Relaxed structures: SbAsTe3

In SbAsTe3, a fraction x of the Te atoms was replaced by Se. Every composition used one cell of 10 atoms with 6 of these sites, and the atoms and the lattice relaxed.

SbAsTe3 (C2/m), relaxed in LDA (CP2K):
{"group": "C2/m", "cell": {"a": 14.195, "b": 4.148, "c": 10.149, "beta": 98.08}, "sites": [["As", "4i", 0.1162, 0.5, 0.4511], ["Sb", "4i", 0.1946, 0, 0.1416], ["Te", "4i", 0.0245, 0, 0.2979], ["Te", "4i", 0.1134, 0.5, 0.9493], ["Te", "4i", 0.2171, 0, 0.6467]]}

SbAsTe2Se (Cm), relaxed in r2SCAN+D3(BJ) (our DFT code):
{"group": "Cm", "cell": {"a": 14.487, "b": 4.066, "c": 10.163, "beta": 96.1}, "sites": [["As", "2a", 0.1217, 0.5, 0.438], ["As", "2a", 0.3829, 0, 0.5564], ["Sb", "2a", 0.1983, 0, 0.1444], ["Sb", "2a", 0.2977, 0.5, 0.8641], ["Se", "2a", 0.1311, 0.5, 0.9669], ["Se", "2a", 0.2664, 0.5, 0.3383], ["Te", "2a", 0.0259, 0, 0.2977], ["Te", "2a", 0.2191, 0, 0.6477], ["Te", "2a", 0.3865, 0, 0.046], ["Te", "2a", 0.4704, 0.5, 0.7005]]}

SbAsTe2Se (Cm), relaxed in rVV10 (our DFT code):
{"group": "Cm", "cell": {"a": 14.438, "b": 4.176, "c": 10.354, "beta": 97.56}, "sites": [["As", "2a", 0.1204, 0.5, 0.4387], ["As", "2a", 0.3848, 0, 0.5538], ["Sb", "2a", 0.1966, 0, 0.1437], ["Sb", "2a", 0.2991, 0.5, 0.8653], ["Se", "2a", 0.1268, 0.5, 0.9647], ["Se", "2a", 0.2699, 0.5, 0.3414], ["Te", "2a", 0.0212, 0, 0.2946], ["Te", "2a", 0.217, 0, 0.645], ["Te", "2a", 0.3899, 0, 0.0489], ["Te", "2a", 0.4744, 0.5, 0.7038]]}

SbAsTeSe2 (Cm), relaxed in rVV10 (our DFT code):
{"group": "Cm", "cell": {"a": 14.166, "b": 4.081, "c": 10.126, "beta": 98.44}, "sites": [["As", "2a", 0.1192, 0.5, 0.4496], ["As", "2a", 0.3776, 0, 0.5552], ["Sb", "2a", 0.202, 0, 0.1395], ["Sb", "2a", 0.3121, 0.5, 0.8589], ["Se", "2a", 0.2295, 0, 0.6617], ["Se", "2a", 0.2737, 0.5, 0.3615], ["Se", "2a", 0.3815, 0, 0.0472], ["Se", "2a", 0.4681, 0.5, 0.6877], ["Te", "2a", 0.0225, 0, 0.2944], ["Te", "2a", 0.1137, 0.5, 0.9443]]}

SbAsTeSe2 (Cm), relaxed in LDA (CP2K):
{"group": "Cm", "cell": {"a": 13.648, "b": 3.966, "c": 9.702, "beta": 98.52}, "sites": [["As", "2a", 0.1192, 0.5, 0.4599], ["As", "2a", 0.3787, 0, 0.547], ["Sb", "2a", 0.2006, 0, 0.142], ["Sb", "2a", 0.313, 0.5, 0.8553], ["Se", "2a", 0.2264, 0, 0.6567], ["Se", "2a", 0.2768, 0.5, 0.3652], ["Se", "2a", 0.384, 0, 0.047], ["Se", "2a", 0.47, 0.5, 0.6883], ["Te", "2a", 0.0205, 0, 0.2963], ["Te", "2a", 0.1106, 0.5, 0.9424]]}

Sb2As2TeSe5 (Cm), relaxed in rVV10 (our DFT code):
{"group": "Cm", "cell": {"a": 13.956, "b": 4.023, "c": 10.108, "beta": 98.29}, "sites": [["As", "2a", 0.1198, 0.5, 0.4453], ["As", "2a", 0.38, 0, 0.553], ["Sb", "2a", 0.1963, 0, 0.1426], ["Sb", "2a", 0.3097, 0.5, 0.8626], ["Se", "2a", 0.0328, 0, 0.3051], ["Se", "2a", 0.227, 0, 0.6548], ["Se", "2a", 0.2761, 0.5, 0.3554], ["Se", "2a", 0.3793, 0, 0.0511], ["Se", "2a", 0.4705, 0.5, 0.6878], ["Te", "2a", 0.1085, 0.5, 0.9422]]}

SbAsSe3 (C2/m), relaxed in rVV10 (our DFT code):
{"group": "C2/m", "cell": {"a": 13.657, "b": 3.978, "c": 10.076, "beta": 98.75}, "sites": [["As", "4i", 0.1163, 0.5, 0.4404], ["Sb", "4i", 0.1943, 0, 0.1371], ["Se", "4i", 0.0262, 0, 0.2995], ["Se", "4i", 0.1177, 0.5, 0.9505], ["Se", "4i", 0.2231, 0, 0.6493]]}
